Relaxed structures from a DFT study of these cases:
- a 2-atom Ir cluster on α-cristobalite SiO2(101) with 2.4 OSiMe3 and 2.4 OH per nm²
- a single Ir adatom on α-cristobalite SiO2(101) with 2.4 OSiMe3 and 2.4 OH per nm²
- a 3-atom Ir cluster on α-cristobalite SiO2(101) with 2.4 OSiMe3 and 2.4 OH per nm²
- a 4-atom Ir cluster on α-cristobalite SiO2(101) with 2.4 OSiMe3 and 2.4 OH per nm²
- a 5-atom Ir cluster on α-cristobalite SiO2(101) with 2.4 OSiMe3 and 2.4 OH per nm²
- a 6-atom Ir cluster on α-cristobalite SiO2(101) with 2.4 OSiMe3 and 2.4 OH per nm²

They can include metastable forms and reference structures, such as a clean host or a free molecule. Learned potentials proposed many of the starting structures, and made any amorphous part.

A slab (C12H48Ir3O64Si36, net moment 3 μB), relaxed in r2SCAN+rVV10 with the first 40 atoms held:
163
Lattice="12.8567 0 0 -2.0524 12.6918 0 0 0 30.6" pbc="T T F"
H 7.08 2.814 2
H 3.353 5.987 2
H -0.375 9.16 2
H 8.755 12.333 2
H 1.73 0.184 2.474
H 10.859 3.357 2.474
H 7.132 6.53 2.474
H 3.405 9.703 2.474
O 5.86 1.102 3.332
O 2.133 4.275 3.332
O 11.262 7.448 3.332
O 7.535 10.621 3.332
Si 6.589 2.542 3.355
Si 2.862 5.715 3.355
Si -0.866 8.888 3.355
Si 8.264 12.061 3.355
Si 2.254 0.294 3.843
O 9.266 0.518 3.774
Si 11.383 3.467 3.843
O 5.539 3.691 3.774
Si 7.656 6.64 3.843
O 1.812 6.864 3.774
Si 3.929 9.813 3.843
O 10.942 10.037 3.774
O 0 2.816 3.898
O 9.129 5.989 3.898
O 5.402 9.162 3.898
O 1.675 12.335 3.898
Si 5.232 0.017 4.345
O 2.383 1.84 4.29
Si 1.505 3.19 4.345
O 11.512 5.013 4.29
Si 10.634 6.363 4.345
O 7.785 8.186 4.29
Si 6.907 9.536 4.345
O 4.058 11.358 4.29
O 7.806 2.577 4.414
O 4.078 5.75 4.414
O 0.351 8.923 4.414
O 9.48 12.096 4.414
Si 9.103 1.725 4.829
Si 5.376 4.891 4.85
Si 1.646 8.068 4.838
O 10.412 2.67 4.868
O 6.681 5.845 4.867
O 2.958 9.012 4.868
Si 10.78 11.235 4.86
O -0.773 12.191 4.864
O 5.279 0.62 5.84
O 1.555 3.814 5.838
O 10.682 6.997 5.832
O 6.923 10.14 5.859
O 8.86 1.13 6.302
O 5.184 4.302 6.342
O 1.399 7.473 6.315
O 10.601 10.649 6.353
O 0.468 1.894 7.241
O 9.532 5.077 7.167
Si 4.796 0.225 7.331
Si 1.097 3.379 7.322
Si 10.187 6.553 7.301
O 5.752 8.274 7.256
O 2.09 11.44 7.29
Si 6.449 9.729 7.352
O 11.072 0.593 7.646
Si 9.584 1.189 7.735
O 3.556 6.894 7.709
O 3.719 1.321 7.813
O 7.329 3.779 7.821
Si 5.824 4.362 7.825
Si 2.075 7.534 7.775
O 9.067 7.577 7.845
O -0.032 4.412 7.857
O -0.14 10.115 7.877
Si -1.649 10.691 7.861
O 5.367 10.781 7.946
O 6.065 0.291 8.335
Si 12.53 0.922 8.273
O 9.676 2.702 8.307
Si 8.853 4.09 8.257
O 11.427 6.571 8.338
Si 5.025 7.25 8.277
O 2.194 9.041 8.342
O 2.334 3.461 8.353
O 5.89 5.889 8.374
O 7.684 9.725 8.395
Si 1.37 10.45 8.36
O -1.604 12.212 8.409
O 8.697 0.29 8.729
Si 3.587 2.558 8.842
O 4.925 3.472 8.821
Si -0.148 5.71 8.812
O 1.17 6.643 8.77
O 10.286 9.73 8.775
Si 5.278 12.126 8.842
Si 8.95 8.832 8.868
O 12.409 1.661 9.719
H 12.07 2.563 9.714
O 8.988 4.719 9.746
O 4.96 7.865 9.782
O 1.486 11.122 9.816
H 4.443 8.668 9.902
H 8.459 5.492 9.964
O 3.349 2.013 10.32
O -0.322 5.218 10.34
O 8.745 8.256 10.355
H 0.695 11.183 10.41
O 5.142 11.812 10.425
H 8.183 2.253 10.649
H 0.097 8.278 10.818
H 6.575 6.081 10.864
H 10.214 0.6 11.001
H 11.197 7.886 11.036
H 7.868 11.507 10.992
H 6.496 1.956 11.057
H 6.257 9.689 11.176
C 7.525 1.81 11.397
H 2.257 6.415 11.522
C -0.657 7.828 11.485
C 7.715 12.452 11.548
Si 7.887 0.003 11.653
H 1.02 3.014 11.722
Ir -1.151 10.191 11.665
Si -0.163 6.03 11.775
C 7.169 6.273 11.761
Si 7.956 7.969 11.79
Ir 9.98 11.827 11.752
H 4.664 0.002 11.93
Si 3.211 1.97 11.947
H 7.887 5.462 11.901
C 6.653 9.259 12.095
H 4.042 4.294 12.164
Ir -0.64 12.464 12.211
H 7.657 2.372 12.325
C 1.609 6.056 12.326
H 0.642 1.528 12.514
C 1.445 2.329 12.46
H 5.341 3.148 12.461
H -0.637 8.309 12.496
C 3.858 0.334 12.591
C 4.281 3.337 12.635
H 1.956 5.069 12.627
H 10.566 5.087 12.577
H 6.474 6.22 12.604
H 5.814 8.822 12.642
H 8.112 12.39 12.593
H 7.066 10.06 12.709
H 1.186 12.07 12.665
C 11.583 5.149 12.97
H 11.943 4.126 13.107
H 9.917 7.241 13.149
H 4.512 11.209 13.122
H 1.733 6.727 13.18
C 9.164 8.027 13.199
H 9.674 8.996 13.246
C 5.16 12.072 13.276
H 1.44 2.793 13.449
H 4.244 0.476 13.603
H 4.132 3.447 13.713
H 6.625 0.156 13.77
H 11.549 5.628 13.951
H 5.955 11.774 13.961
H 8.611 7.89 14.134

A slab (C12H48Ir3O64Si36, net moment 3 μB), relaxed in r2SCAN+rVV10 with the first 40 atoms held:
163
Lattice="12.8567 0 0 -2.0524 12.6918 0 0 0 30.6" pbc="T T F"
H 7.08 2.814 2
H 3.353 5.987 2
H -0.375 9.16 2
H 8.755 12.333 2
H 1.73 0.184 2.474
H 10.859 3.357 2.474
H 7.132 6.53 2.474
H 3.405 9.703 2.474
O 5.86 1.102 3.332
O 2.133 4.275 3.332
O 11.262 7.448 3.332
O 7.535 10.621 3.332
Si 6.589 2.542 3.355
Si 2.862 5.715 3.355
Si -0.866 8.888 3.355
Si 8.264 12.061 3.355
Si 2.254 0.294 3.843
O 9.266 0.518 3.774
Si 11.383 3.467 3.843
O 5.539 3.691 3.774
Si 7.656 6.64 3.843
O 1.812 6.864 3.774
Si 3.929 9.813 3.843
O 10.942 10.037 3.774
O 0 2.816 3.898
O 9.129 5.989 3.898
O 5.402 9.162 3.898
O 1.675 12.335 3.898
Si 5.232 0.017 4.345
O 2.383 1.84 4.29
Si 1.505 3.19 4.345
O 11.512 5.013 4.29
Si 10.634 6.363 4.345
O 7.785 8.186 4.29
Si 6.907 9.536 4.345
O 4.058 11.358 4.29
O 7.806 2.577 4.414
O 4.078 5.75 4.414
O 0.351 8.923 4.414
O 9.48 12.096 4.414
Si 9.107 1.719 4.839
Si 1.649 8.073 4.826
Si 10.778 11.235 4.849
O 10.406 2.677 4.866
Si 5.377 4.893 4.856
O 6.682 5.845 4.865
O 2.958 9.016 4.867
O -0.775 12.191 4.864
O 5.284 0.632 5.839
O 1.508 3.807 5.843
O 10.651 6.978 5.849
O 6.952 10.175 5.829
O 8.921 1.093 6.312
O 1.396 7.483 6.298
O 10.574 10.62 6.324
O 5.185 4.339 6.363
O 5.66 8.388 7.218
O 1.893 11.577 7.242
Si 4.696 0.315 7.31
O 0.226 2.049 7.303
Si 0.968 3.482 7.332
O 9.363 5.209 7.27
Si 10.088 6.652 7.328
Si 6.386 9.832 7.297
O 3.669 1.487 7.716
O 5.311 10.956 7.744
Si 9.526 1.241 7.8
O -0.081 4.626 7.798
O 3.5 6.959 7.78
Si 2.042 7.643 7.758
O 9.022 7.764 7.806
Si -1.69 10.737 7.827
O 10.99 0.589 7.937
Si 5.743 4.464 7.88
O -0.215 10.079 7.901
O 7.226 3.834 7.979
O 9.634 2.79 8.226
O 2.207 9.177 8.233
Si 8.765 4.144 8.331
Si 4.98 7.373 8.283
Si 1.289 10.52 8.313
O -1.538 12.285 8.252
O 5.893 0.309 8.404
Si 12.515 0.958 8.363
O 2.192 3.533 8.38
O 5.832 6.007 8.374
O 11.286 6.655 8.423
O 7.57 9.857 8.39
O 8.513 0.462 8.788
Si 3.476 2.655 8.816
Si -0.214 5.867 8.813
O 1.052 6.868 8.761
O 10.166 9.93 8.8
Si 5.171 12.179 8.793
O 4.771 3.628 8.859
Si 8.857 8.987 8.858
O -0.244 1.586 9.85
O 4.934 8.078 9.75
H 4.588 8.976 9.789
O 1.414 11.165 9.785
O 8.842 4.711 9.852
O 3.218 2.01 10.256
H 9.685 4.644 10.309
O 5.07 11.592 10.298
O -0.281 5.426 10.373
O 8.604 8.504 10.361
H 0.608 11.216 10.359
H 0.199 1.012 10.519
H 2.822 6.534 10.693
H -0.637 8.179 10.83
H 8.063 12.5 10.783
H 6.882 5.922 10.875
H 2.555 4.851 11.132
H 10.454 6.412 11.136
H 1.094 8.535 11.123
H 7.935 10.723 11.077
H 7.89 1.699 11.363
C 2.369 5.882 11.44
C 0.215 8.026 11.531
C 7.722 11.72 11.476
Si 0.542 6.15 11.623
C 6.89 6.589 11.737
H 5.971 7.174 11.719
Si 5.856 11.944 11.709
H 2.574 12.509 11.684
Si 8.404 7.66 11.773
Ir -0.914 10.105 11.765
Ir 10.215 11.612 11.757
Si 3.29 1.873 11.881
H 5.487 3.013 11.861
H 1.03 2.884 12.09
C 9.942 6.653 12.067
C 7.655 1.027 12.192
H 4.227 4.142 12.315
Ir -0.517 12.562 12.313
C 4.569 3.115 12.446
H 2.882 6.049 12.39
C 3.957 0.2 12.459
H 6.627 1.217 12.499
H 8.156 11.843 12.494
H 9.712 5.721 12.589
H 6.886 5.968 12.639
H -0.009 8.384 12.568
H 5.24 9.731 12.625
C 1.651 2.234 12.709
H 10.634 7.219 12.694
H 1.278 11.973 12.694
H 8.306 1.293 13.029
H 11.967 4.723 13.05
C 5.147 10.768 12.957
H 0.904 1.396 13.051
H 4.082 10.981 13.077
C -0.069 5.418 13.227
C 8.286 8.842 13.209
H 7.394 9.465 13.198
H 9.167 9.492 13.264
H 4.499 0.389 13.389
H 4.822 2.979 13.501
H 1.838 2.704 13.68
H 0.733 4.87 13.723
H -0.427 6.181 13.919
H 5.62 10.856 13.938
H 8.257 8.25 14.129

A slab (C12H48Ir3O64Si36, net moment 3 μB), relaxed in r2SCAN+rVV10 with the first 40 atoms held:
163
Lattice="12.8567 0 0 -2.0524 12.6918 0 0 0 30.6" pbc="T T F"
H 7.08 2.814 2
H 3.353 5.987 2
H -0.375 9.16 2
H 8.755 12.333 2
H 1.73 0.184 2.474
H 10.859 3.357 2.474
H 7.132 6.53 2.474
H 3.405 9.703 2.474
O 5.86 1.102 3.332
O 2.133 4.275 3.332
O 11.262 7.448 3.332
O 7.535 10.621 3.332
Si 6.589 2.542 3.355
Si 2.862 5.715 3.355
Si -0.866 8.888 3.355
Si 8.264 12.061 3.355
Si 2.254 0.294 3.843
O 9.266 0.518 3.774
Si 11.383 3.467 3.843
O 5.539 3.691 3.774
Si 7.656 6.64 3.843
O 1.812 6.864 3.774
Si 3.929 9.813 3.843
O 10.942 10.037 3.774
O 0 2.816 3.898
O 9.129 5.989 3.898
O 5.402 9.162 3.898
O 1.675 12.335 3.898
Si 5.232 0.017 4.345
O 2.383 1.84 4.29
Si 1.505 3.19 4.345
O 11.512 5.013 4.29
Si 10.634 6.363 4.345
O 7.785 8.186 4.29
Si 6.907 9.536 4.345
O 4.058 11.358 4.29
O 7.806 2.577 4.414
O 4.078 5.75 4.414
O 0.351 8.923 4.414
O 9.48 12.096 4.414
Si 9.105 1.721 4.829
Si 1.647 8.068 4.839
Si 10.779 11.236 4.85
O 10.407 2.675 4.865
Si 5.38 4.89 4.854
O 6.678 5.852 4.865
O 2.956 9.015 4.866
O -0.775 12.193 4.864
O 5.282 0.633 5.834
O 1.527 3.831 5.832
O 10.657 7.023 5.819
O 6.91 10.145 5.856
O 8.895 1.084 6.289
O 1.413 7.48 6.32
O 10.586 10.628 6.33
O 5.243 4.288 6.351
O 9.371 5.243 7.214
Si 4.717 0.337 7.315
O 0.27 2.058 7.259
Si 0.99 3.5 7.32
Si 10.087 6.691 7.288
O 5.62 8.433 7.341
O 1.934 11.59 7.311
Si 6.381 9.859 7.36
Si 9.564 1.253 7.744
O 3.668 1.5 7.694
O 11.02 0.575 7.814
O -0.072 4.63 7.79
O 3.503 6.934 7.825
Si 2.047 7.628 7.795
O 9.019 7.8 7.76
Si -1.665 10.755 7.827
Si 5.8 4.427 7.867
O -0.185 10.113 7.907
O 5.348 11.003 7.85
O 7.292 3.829 8.046
O 9.717 2.81 8.126
Si 12.517 0.976 8.302
Si 8.852 4.159 8.298
O 5.877 5.981 8.309
O 11.309 6.711 8.348
Si 4.986 7.328 8.329
O 2.206 9.162 8.258
O -1.526 12.304 8.256
O 5.935 0.4 8.378
O 2.213 3.556 8.374
O 7.599 9.872 8.427
Si 1.319 10.514 8.358
O 8.567 0.523 8.775
Si 3.493 2.663 8.799
O 4.806 3.615 8.848
Si -0.235 5.88 8.79
O 1.063 6.841 8.809
Si 8.892 8.995 8.849
O 10.218 9.916 8.806
Si 5.197 12.275 8.834
O 12.556 1.666 9.763
O 9.077 4.721 9.809
O 4.961 7.958 9.826
O 1.423 11.061 9.876
H 9.994 4.752 10.107
O 3.249 1.99 10.231
O -0.473 5.406 10.325
O 8.74 8.402 10.334
H 0.681 11.553 10.283
O 5.079 11.897 10.404
H -0.135 1.014 10.493
H 5.117 7.367 10.565
H 6.808 6.102 10.664
H 0.006 8.495 10.74
H 8.02 2.394 10.78
H 7.812 11.767 10.903
H 6.33 1.984 11.035
H 11.116 8.11 10.975
H 10.064 0.847 11.124
H 6.12 9.705 11.191
H 2.169 6.701 11.367
C -0.739 8.057 11.419
C 7.334 1.881 11.455
Ir -1.221 10.534 11.647
C 7.604 12.627 11.575
Si 7.761 0.082 11.66
H 0.844 3.121 11.681
Si -0.225 6.262 11.723
C 7.177 6.357 11.66
Si 7.938 8.063 11.743
H 3.848 4.415 11.843
Ir 9.822 11.933 11.769
Si 3.067 2.063 11.855
H 7.902 5.582 11.909
H 4.425 0.009 12.082
C 6.635 9.346 12.082
H 5.183 3.336 12.205
C 1.57 6.299 12.188
Ir 1.363 0.079 12.305
H 7.356 2.404 12.415
C 4.125 3.514 12.397
H 1.942 5.305 12.432
H 6.354 6.277 12.378
H -0.721 8.549 12.418
C 1.328 2.521 12.455
H 7.091 10.191 12.602
H 7.983 12.47 12.618
C 3.685 0.515 12.704
H 0.516 1.768 12.714
H 10.562 5.31 12.709
H 5.878 8.933 12.755
C 11.607 5.403 13.012
H 0.927 12.338 13.031
H 1.724 6.938 13.062
H 9.926 7.401 13.116
H 4.666 11.077 13.127
H 11.998 4.393 13.157
C 9.131 8.141 13.169
H 9.586 9.136 13.24
C 5.05 12.088 13.26
H 1.454 3.097 13.376
H 4.005 3.724 13.463
H 6.29 0.019 13.636
H 4.113 0.787 13.673
H 11.635 5.915 13.976
H 5.824 12.056 14.03
H 8.577 7.961 14.096

A slab (C12H48Ir3O64Si36, net moment 3 μB), relaxed in r2SCAN+rVV10 with the first 40 atoms held:
163
Lattice="12.8567 0 0 -2.0524 12.6918 0 0 0 30.6" pbc="T T F"
H 7.08 2.814 2
H 3.353 5.987 2
H -0.375 9.16 2
H 8.755 12.333 2
H 1.73 0.184 2.474
H 10.859 3.357 2.474
H 7.132 6.53 2.474
H 3.405 9.703 2.474
O 5.86 1.102 3.332
O 2.133 4.275 3.332
O 11.262 7.448 3.332
O 7.535 10.621 3.332
Si 6.589 2.542 3.355
Si 2.862 5.715 3.355
Si -0.866 8.888 3.355
Si 8.264 12.061 3.355
Si 2.254 0.294 3.843
O 9.266 0.518 3.774
Si 11.383 3.467 3.843
O 5.539 3.691 3.774
Si 7.656 6.64 3.843
O 1.812 6.864 3.774
Si 3.929 9.813 3.843
O 10.942 10.037 3.774
O 0 2.816 3.898
O 9.129 5.989 3.898
O 5.402 9.162 3.898
O 1.675 12.335 3.898
Si 5.232 0.017 4.345
O 2.383 1.84 4.29
Si 1.505 3.19 4.345
O 11.512 5.013 4.29
Si 10.634 6.363 4.345
O 7.785 8.186 4.29
Si 6.907 9.536 4.345
O 4.058 11.358 4.29
O 7.806 2.577 4.414
O 4.078 5.75 4.414
O 0.351 8.923 4.414
O 9.48 12.096 4.414
Si 9.104 1.723 4.833
Si 5.378 4.893 4.849
Si 1.649 8.068 4.839
O 10.41 2.673 4.867
O 6.681 5.849 4.866
O 2.957 9.016 4.866
Si 10.776 11.226 4.859
O -0.78 12.19 4.869
O 5.252 0.638 5.836
O 1.56 3.844 5.825
O 10.668 7.016 5.822
O 6.923 10.181 5.832
O 8.89 1.12 6.309
O 5.204 4.305 6.342
O 1.431 7.476 6.32
O 10.598 10.582 6.343
O 0.39 2.022 7.245
Si 4.801 0.273 7.347
Si 1.103 3.47 7.324
O 9.515 5.217 7.301
Si 10.231 6.664 7.333
O 5.865 8.345 7.346
Si 6.496 9.832 7.349
O 2.092 11.491 7.328
O 11.074 0.591 7.707
O 3.645 6.954 7.662
Si 9.591 1.231 7.754
O 7.359 3.789 7.822
Si 5.856 4.383 7.819
Si 2.155 7.569 7.76
O -0.096 10.073 7.833
Si -1.57 10.716 7.807
O 3.722 1.357 7.858
O 0.004 4.516 7.872
O 9.197 7.778 7.877
O 5.409 10.88 7.918
Si 12.569 0.919 8.192
O 9.751 2.768 8.233
O -1.454 12.283 8.165
O 6.088 0.365 8.316
O 2.344 3.505 8.345
Si 8.868 4.123 8.302
O 11.524 6.697 8.294
Si 5.097 7.284 8.295
O 2.272 9.083 8.303
O 7.791 9.938 8.31
O 5.953 5.914 8.351
Si 1.4 10.456 8.368
O 8.689 0.401 8.784
O 4.938 3.52 8.817
Si -0.086 5.816 8.825
O 1.272 6.69 8.783
Si 3.597 2.612 8.868
Si 8.978 9.018 8.89
O 10.355 9.929 8.915
Si 5.289 12.197 8.86
O 12.569 1.469 9.756
O 8.962 4.626 9.839
O 4.993 7.824 9.822
O 1.429 11.078 9.845
H 12.148 2.312 9.966
H 4.569 8.674 9.978
H 8.31 5.252 10.168
H -0.435 8.36 10.283
O 3.343 2.135 10.373
O -0.307 5.373 10.36
O 8.646 8.493 10.359
H 0.601 11.066 10.39
O 5.102 11.801 10.402
H 7.537 2.244 10.641
H 10.774 7.772 10.655
H 5.854 1.815 10.968
H 6.749 6.163 10.988
C -1.098 7.972 11.067
Ir -1.577 10.488 11.1
H 3.654 5.114 11.194
H 6.256 9.956 11.23
H 9.776 0.588 11.346
Ir 0.429 0.164 11.413
C 6.866 1.787 11.374
H 0.767 3.506 11.389
H 1.971 7.116 11.597
H 5.089 4.229 11.709
Si -0.374 6.369 11.7
Si 7.412 0.046 11.768
Si 7.916 8.197 11.828
Si 3.119 2.774 11.887
C 4.032 4.4 11.931
C 7.347 6.42 11.867
H -1.141 8.692 11.93
H 8.162 5.706 12.004
C 6.452 9.308 12.083
C 9.231 0.115 12.167
C 1.294 3.008 12.203
H 6.894 2.415 12.269
H 5.551 8.722 12.272
H 7.651 11.841 12.345
H 0.813 2.035 12.442
C 1.314 6.726 12.378
H 10.391 5.348 12.503
H 6.681 6.293 12.725
H 1.792 5.851 12.817
H 3.294 11.863 12.769
H 3.97 4.873 12.914
C 11.39 5.494 12.918
H 6.624 9.948 12.95
H 3.377 0.597 12.964
H 9.395 0.729 13.059
H 1.151 3.603 13.11
H 11.799 4.505 13.138
Ir -0.745 11.447 13.093
C 4.329 11.96 13.105
C 3.754 1.605 13.175
H 4.84 1.572 13.227
H 1.233 7.494 13.154
H 9.952 7.78 13.21
C 9.125 8.489 13.205
H 9.548 9.5 13.171
H 4.692 10.963 13.352
H 11.299 6.036 13.862
H 4.334 12.556 14.02
H 3.375 1.902 14.157
H 8.591 8.377 14.155

A slab (C12H48Ir3O64Si36, net moment 1 μB), relaxed in r2SCAN+rVV10 with the first 40 atoms held:
163
Lattice="12.8567 0 0 -2.0524 12.6918 0 0 0 30.6" pbc="T T F"
H 7.08 2.814 2
H 3.353 5.987 2
H -0.375 9.16 2
H 8.755 12.333 2
H 1.73 0.184 2.474
H 10.859 3.357 2.474
H 7.132 6.53 2.474
H 3.405 9.703 2.474
O 5.86 1.102 3.332
O 2.133 4.275 3.332
O 11.262 7.448 3.332
O 7.535 10.621 3.332
Si 6.589 2.542 3.355
Si 2.862 5.715 3.355
Si -0.866 8.888 3.355
Si 8.264 12.061 3.355
Si 2.254 0.294 3.843
O 9.266 0.518 3.774
Si 11.383 3.467 3.843
O 5.539 3.691 3.774
Si 7.656 6.64 3.843
O 1.812 6.864 3.774
Si 3.929 9.813 3.843
O 10.942 10.037 3.774
O 0 2.816 3.898
O 9.129 5.989 3.898
O 5.402 9.162 3.898
O 1.675 12.335 3.898
Si 5.232 0.017 4.345
O 2.383 1.84 4.29
Si 1.505 3.19 4.345
O 11.512 5.013 4.29
Si 10.634 6.363 4.345
O 7.785 8.186 4.29
Si 6.907 9.536 4.345
O 4.058 11.358 4.29
O 7.806 2.577 4.414
O 4.078 5.75 4.414
O 0.351 8.923 4.414
O 9.48 12.096 4.414
Si 9.101 1.72 4.829
Si 1.653 8.07 4.835
Si 10.774 11.238 4.84
O 10.407 2.67 4.868
Si 5.375 4.888 4.856
O 6.679 5.844 4.866
O 2.955 9.024 4.865
O -0.773 12.185 4.867
O 1.567 3.869 5.816
O 10.701 6.964 5.845
O 6.926 10.146 5.848
O 5.254 0.635 5.851
O 8.862 1.089 6.289
O 5.186 4.284 6.344
O 1.464 7.476 6.315
O 10.524 10.642 6.317
O 0.403 1.966 7.065
Si 1.046 3.439 7.286
O 9.381 5.195 7.251
Si 10.148 6.614 7.32
O 2.082 11.5 7.324
Si 4.808 0.274 7.365
O 5.784 8.35 7.364
Si 6.479 9.807 7.364
O 11.073 0.567 7.643
Si 9.601 1.221 7.712
O -0.146 10.115 7.671
Si 5.791 4.367 7.845
O -0.044 4.505 7.826
O 3.58 6.952 7.845
Si 2.094 7.577 7.794
O 9.126 7.773 7.765
Si -1.632 10.734 7.765
O 3.721 1.324 7.935
O 7.273 3.723 7.897
O 5.414 10.902 7.892
Si 12.566 0.964 8.13
O 9.709 2.764 8.161
Si 8.796 4.092 8.28
O 5.905 5.901 8.336
O 2.178 9.095 8.333
Si 1.312 10.453 8.286
O -1.501 12.274 8.26
O 6.075 0.336 8.376
O 2.257 3.442 8.352
O 11.343 6.566 8.409
Si 5.081 7.288 8.354
O 7.746 9.886 8.363
O 1.119 6.727 8.745
O 8.711 0.406 8.78
Si -0.173 5.765 8.834
Si 9.004 8.982 8.829
O 10.342 9.896 8.824
Si 3.518 2.603 8.91
O 4.835 3.542 8.852
Si 5.319 12.19 8.853
O -0.282 1.816 9.487
O 8.809 4.631 9.812
O 5.109 7.962 9.831
O 1.188 11.006 9.806
H 0.531 11.691 9.989
H 9.661 4.827 10.214
O 8.77 8.407 10.298
H 12.306 1.424 10.358
O 3.252 2.164 10.432
O -0.283 5.347 10.389
O 5.211 11.804 10.424
H 4.794 7.44 10.572
H 2.693 6.567 10.691
H 7.862 2.228 10.877
H 2.783 4.811 10.878
H 10.087 0.625 11.146
H 0.462 3.103 11.159
H 0.309 8.203 11.324
H 6.244 1.8 11.415
C 2.454 5.736 11.356
H 2.335 12.615 11.409
H 8.026 11.557 11.508
C 7.305 1.704 11.659
Si 0.619 5.774 11.73
H 10.364 6.293 11.785
C 7.653 12.528 11.838
Si 5.745 12.609 11.759
Si 8.849 8.247 11.928
Si 2.848 1.75 11.984
H 10.954 9.532 12.025
H 8.69 5.79 12.071
H 6.61 9.283 12.051
C 3.687 0 12.244
C 0.219 7.539 12.19
H 1.104 11.721 12.208
H 3.02 5.867 12.283
C 9.448 6.53 12.333
Ir 1.249 0.126 12.357
Ir 11.811 0.905 12.364
H 6.534 7.575 12.46
H 7.486 2.229 12.6
Ir 0.617 2.606 12.599
H -0.786 7.639 12.599
C 7.123 8.486 12.594
C 10.026 9.526 12.602
H 9.627 10.542 12.561
H 9.967 0.001 12.913
H 4.915 2.752 12.929
H 0.921 7.896 12.95
H 3.57 3.88 13.116
C 0.145 4.563 13.056
H 4.027 11.504 13.123
H 4.203 0.031 13.205
C 3.849 2.828 13.158
H 11.916 4.629 13.207
C 5.084 11.736 13.256
H 9.666 6.433 13.4
H 5.61 10.797 13.435
H 10.282 9.318 13.645
H 7.125 8.73 13.659
H 0.625 4.796 14.021
H -0.546 10.955 14.074
H 5.189 12.357 14.149
H 3.697 2.474 14.181
C -0.472 12.045 14.199
H 0.505 12.285 14.625
H -1.263 12.381 14.873

A slab (C12H48Ir3O64Si36, net moment 3 μB), relaxed in PBEsol with the first 40 atoms held:
163
Lattice="12.8567 0 0 -2.0524 12.6918 0 0 0 30.6" pbc="T T F"
H 7.08 2.814 2
H 3.353 5.987 2
H -0.375 9.16 2
H 8.755 12.333 2
H 1.73 0.184 2.474
H 10.859 3.357 2.474
H 7.132 6.53 2.474
H 3.405 9.703 2.474
O 5.86 1.102 3.332
O 2.133 4.275 3.332
O 11.262 7.448 3.332
O 7.535 10.621 3.332
Si 6.589 2.542 3.355
Si 2.862 5.715 3.355
Si -0.866 8.888 3.355
Si 8.264 12.061 3.355
Si 2.254 0.294 3.843
O 9.266 0.518 3.774
Si 11.383 3.467 3.843
O 5.539 3.691 3.774
Si 7.656 6.64 3.843
O 1.812 6.864 3.774
Si 3.929 9.813 3.843
O 10.942 10.037 3.774
O 0 2.816 3.898
O 9.129 5.989 3.898
O 5.402 9.162 3.898
O 1.675 12.335 3.898
Si 5.232 0.017 4.345
O 2.383 1.84 4.29
Si 1.505 3.19 4.345
O 11.512 5.013 4.29
Si 10.634 6.363 4.345
O 7.785 8.186 4.29
Si 6.907 9.536 4.345
O 4.058 11.358 4.29
O 7.806 2.577 4.414
O 4.078 5.75 4.414
O 0.351 8.923 4.414
O 9.48 12.096 4.414
Si 9.11 1.72 4.847
Si 1.65 8.071 4.838
O 10.414 2.679 4.883
Si 5.378 4.89 4.87
O 6.688 5.845 4.882
O 2.965 9.015 4.885
Si 10.781 11.233 4.861
O -0.77 12.193 4.881
O 6.941 10.169 5.845
O 5.299 0.625 5.853
O 1.514 3.807 5.853
O 10.668 6.974 5.86
O 8.921 1.099 6.329
O 1.379 7.485 6.318
O 10.588 10.608 6.343
O 5.185 4.329 6.383
Si 4.773 0.266 7.348
O 0.335 1.999 7.345
O 9.479 5.152 7.312
O 5.779 8.313 7.27
Si 6.454 9.786 7.341
O 2.003 11.508 7.274
Si 1.042 3.452 7.366
Si 10.168 6.616 7.362
O 3.563 6.923 7.676
Si 9.588 1.213 7.801
O 3.71 1.394 7.809
Si 2.098 7.603 7.757
Si -1.626 10.699 7.836
O 11.064 0.564 7.867
O 7.285 3.805 7.924
Si 5.785 4.414 7.896
O -0.025 4.56 7.894
O 9.077 7.693 7.883
O -0.143 10.039 7.869
O 5.352 10.856 7.873
O 9.686 2.748 8.296
Si 5.01 7.316 8.298
O 2.275 9.123 8.293
Si 1.351 10.474 8.347
O -1.475 12.241 8.299
O 5.995 0.282 8.424
Si 12.569 0.918 8.389
O 2.302 3.525 8.38
Si 8.811 4.108 8.36
O 11.392 6.653 8.436
O 7.685 9.85 8.387
O 5.852 5.943 8.451
O 8.629 0.385 8.808
O 1.173 6.795 8.806
O 10.276 9.862 8.843
Si 3.538 2.6 8.877
O 4.873 3.528 8.9
Si -0.131 5.837 8.877
Si 8.937 8.951 8.903
Si 5.257 12.139 8.867
O 4.854 8.012 9.771
H 4.412 8.88 9.762
O 1.435 11.122 9.826
O 12.587 1.525 9.893
O 8.794 4.673 9.89
O 3.219 2.019 10.34
H 9.64 4.713 10.366
O 8.652 8.522 10.426
H 0.614 11.088 10.418
O 5.17 11.662 10.421
O -0.237 5.455 10.46
H 0.158 0.936 10.586
H 2.87 6.57 10.814
H 8.26 12.514 10.76
H -0.696 8.204 10.975
H 6.978 5.864 11.052
H 1.082 8.564 11.128
H 8.013 10.731 11.102
H 10.447 6.337 11.198
H 8.206 1.844 11.265
H 2.612 4.894 11.348
C 7.895 11.762 11.489
C 2.403 5.949 11.591
H 6.005 7.25 11.603
C 0.221 8.072 11.617
Si 0.568 6.198 11.725
C 6.903 6.652 11.815
Ir 10.281 11.57 11.776
Si 6.041 12.104 11.77
H 2.435 12.423 11.775
Si 8.443 7.684 11.853
Ir -0.765 10.136 11.872
Si 3.179 1.813 11.969
C 7.917 1.226 12.13
H 5.437 2.864 12.12
C 9.948 6.619 12.138
H 0.93 2.892 12.167
H 6.879 1.472 12.399
Ir -0.544 12.63 12.407
H 4.174 4.047 12.487
H 8.353 11.875 12.521
C 3.839 0.113 12.581
C 4.472 2.998 12.636
H 2.894 6.178 12.552
H 9.681 5.702 12.687
H 10.682 7.169 12.748
H 0.071 8.444 12.684
C 1.552 2.25 12.807
H 6.782 6.165 12.798
H 5.354 9.998 12.899
H 1.188 11.867 12.871
H 8.559 1.51 12.98
H 11.962 4.763 13.132
H 0.799 1.419 13.194
H 9.256 9.578 13.246
C 5.361 11.068 13.156
C -0.066 5.461 13.32
C 8.378 8.9 13.266
H 7.464 9.51 13.284
H 4.319 11.37 13.354
H 4.412 0.358 13.49
H 4.629 2.84 13.716
H 1.782 2.748 13.764
H 0.741 4.905 13.823
H -0.429 6.23 14.018
H 5.934 11.197 14.088
H 8.418 8.336 14.215
